Relaxed surfaces of TbPtGa (Pnma)

Miller indices refer to the conventional cell with roughly a = 6.9 Å, b = 4.4 Å, c = 7.6 Å. A slab's termination, or an adsorbate's site, needn't be the most stable one. Unless it was free, the lattice is the bulk crystal's, which may come from another functional.

A (101) slab (8 Ga, 8 Pt and 8 Tb atoms), relaxed in RPBE:
24
Lattice="4.4868 0 0 0 10.4781 0 0 0 23.9204" pbc="T T F"
Ga 3.365 2.422 7.94
Tb 3.365 9.709 7.857
Tb 1.122 4.551 7.956
Pt 1.122 7.627 8.076
Pt 1.122 1.268 8.572
Ga 3.365 6.692 8.619
Pt 3.365 4.441 9.93
Ga 1.122 9.497 9.937
Ga 1.122 3.27 10.709
Tb 3.365 1.12 10.835
Tb 1.122 6.487 10.978
Pt 3.365 8.665 11.014
Pt 1.122 1.813 12.906
Tb 3.365 3.991 12.942
Tb 1.122 9.358 13.086
Ga 3.365 7.208 13.211
Ga 3.365 0.981 13.984
Pt 1.122 6.037 13.991
Ga 1.122 3.786 15.302
Pt 3.365 9.211 15.348
Pt 3.365 2.851 15.845
Tb 3.365 5.927 15.964
Ga 1.122 8.056 15.98
Tb 1.122 0.769 16.064

A (101) slab with C added as an adsorbate (1 C, 16 Ga, 16 Pt and 16 Tb atoms), relaxed in RPBE with the first 24 atoms held:
49
Lattice="8.9736 0 0 0 10.4781 0 0 0 23.9204" pbc="T T F"
Tb 3.365 9.709 6.607
Tb 7.852 9.709 6.607
Ga 3.365 2.422 6.69
Ga 7.852 2.422 6.69
Tb 1.122 4.551 6.706
Tb 5.608 4.551 6.706
Pt 1.122 7.627 6.826
Pt 5.608 7.627 6.826
Pt 1.122 1.268 7.322
Pt 5.608 1.268 7.322
Ga 3.365 6.692 7.369
Ga 7.852 6.692 7.369
Pt 3.365 4.441 8.68
Pt 7.852 4.441 8.68
Ga 1.122 9.497 8.687
Ga 5.608 9.497 8.687
Ga 1.122 3.27 9.459
Ga 5.608 3.27 9.459
Tb 3.365 1.12 9.585
Tb 7.852 1.12 9.585
Tb 1.122 6.487 9.728
Tb 5.608 6.487 9.728
Pt 3.365 8.665 9.764
Pt 7.852 8.665 9.764
Pt 1.122 1.742 11.624
Pt 5.608 1.835 11.624
Tb 3.205 4.012 11.764
Tb 8.012 4.012 11.764
Tb 5.608 9.347 11.837
Tb 1.122 9.31 11.882
Ga 3.366 7.199 11.965
Ga 7.851 7.199 11.965
Pt 5.608 6.087 12.645
Ga 3.4 0.989 12.725
Ga 7.817 0.989 12.725
Pt 1.122 6.1 12.74
Ga 5.608 3.792 13.804
Pt 3.343 9.23 14.114
Pt 7.874 9.23 14.114
Pt 3.352 2.935 14.532
Pt 7.865 2.935 14.532
Tb 1.122 0.913 14.718
Tb 5.608 0.9 14.8
Tb 3.452 6.077 14.806
Tb 7.765 6.077 14.806
Ga 5.608 8.226 14.792
Ga 1.122 8.124 14.877
Ga 1.122 4.076 14.978
C 1.122 6.111 15.122

A (101) slab with C added as an adsorbate (1 C, 16 Ga, 16 Pt and 16 Tb atoms), relaxed in RPBE with the first 24 atoms held:
49
Lattice="8.9736 0 0 0 10.4781 0 0 0 23.9204" pbc="T T F"
Tb 3.365 9.709 6.607
Tb 7.852 9.709 6.607
Ga 3.365 2.422 6.69
Ga 7.852 2.422 6.69
Tb 1.122 4.551 6.706
Tb 5.608 4.551 6.706
Pt 1.122 7.627 6.826
Pt 5.608 7.627 6.826
Pt 1.122 1.268 7.322
Pt 5.608 1.268 7.322
Ga 3.365 6.692 7.369
Ga 7.852 6.692 7.369
Pt 3.365 4.441 8.68
Pt 7.852 4.441 8.68
Ga 1.122 9.497 8.687
Ga 5.608 9.497 8.687
Ga 1.122 3.27 9.459
Ga 5.608 3.27 9.459
Tb 3.365 1.12 9.585
Tb 7.852 1.12 9.585
Tb 1.122 6.487 9.728
Tb 5.608 6.487 9.728
Pt 3.365 8.665 9.764
Pt 7.852 8.665 9.764
Pt 1.114 1.798 11.662
Pt 5.617 1.798 11.662
Tb 3.365 4.031 11.741
Tb 7.852 4.008 11.707
Tb 1.127 9.358 11.832
Tb 5.603 9.358 11.832
Ga 7.852 7.221 11.942
Ga 3.365 7.28 12.054
Ga 3.365 1.044 12.706
Ga 7.852 0.986 12.68
Pt 1.106 6.039 12.726
Pt 5.624 6.039 12.726
Pt 7.852 9.139 14.048
Ga 1.192 3.83 14.098
Ga 5.538 3.83 14.098
Pt 3.365 9.277 14.194
Pt 7.852 2.956 14.525
Pt 3.365 2.772 14.682
Tb 7.852 5.973 14.705
Ga 1.151 8.061 14.683
Ga 5.579 8.061 14.683
Tb 3.365 5.92 14.757
Tb 0.941 0.791 14.868
Tb 5.789 0.791 14.868
C 3.365 0.702 14.952

A (101) slab (16 Ga, 16 Pt and 16 Tb atoms), relaxed in RPBE with the first 24 atoms held:
48
Lattice="8.9736 0 0 0 10.4781 0 0 0 23.9204" pbc="T T F"
Tb 3.365 9.709 6.607
Tb 7.852 9.709 6.607
Ga 3.365 2.422 6.69
Ga 7.852 2.422 6.69
Tb 1.122 4.551 6.706
Tb 5.608 4.551 6.706
Pt 1.122 7.627 6.826
Pt 5.608 7.627 6.826
Pt 1.122 1.268 7.322
Pt 5.608 1.268 7.322
Ga 3.365 6.692 7.369
Ga 7.852 6.692 7.369
Pt 3.365 4.441 8.68
Pt 7.852 4.441 8.68
Ga 1.122 9.497 8.687
Ga 5.608 9.497 8.687
Ga 1.122 3.27 9.459
Ga 5.608 3.27 9.459
Tb 3.365 1.12 9.585
Tb 7.852 1.12 9.585
Tb 1.122 6.487 9.728
Tb 5.608 6.487 9.728
Pt 3.365 8.665 9.764
Pt 7.852 8.665 9.764
Pt 1.122 1.818 11.659
Pt 5.608 1.818 11.658
Tb 3.365 4.001 11.692
Tb 7.852 4.001 11.692
Tb 1.122 9.369 11.839
Tb 5.608 9.367 11.841
Ga 3.364 7.22 11.97
Ga 7.853 7.22 11.97
Ga 3.365 0.997 12.74
Ga 7.852 0.997 12.74
Pt 1.122 6.043 12.743
Pt 5.608 6.047 12.744
Ga 1.122 3.788 14.04
Ga 5.608 3.787 14.035
Pt 3.365 9.221 14.103
Pt 7.852 9.221 14.103
Pt 3.366 2.864 14.605
Pt 7.851 2.864 14.605
Tb 3.366 5.93 14.725
Tb 7.851 5.93 14.725
Ga 1.122 8.059 14.733
Ga 5.608 8.062 14.739
Tb 1.122 0.769 14.82
Tb 5.608 0.771 14.821
